Relaxed crystal structures

Be2Si2SbP3 (C2), relaxed in r2SCAN:
{"group": "C2", "cell": {"a": 11.74, "b": 5.287, "c": 5.296, "beta": 116.33}, "sites": [["Be", "4c", 0.1336, 0, 0.8608], ["Si", "4c", 0.1309, 0.5401, 0.3981], ["Sb", "2a", 0, 0.2472, 0], ["P", "2b", 0, 0.7882, 0.5], ["P", "4c", 0.2497, 0.2723, 0.76]]}
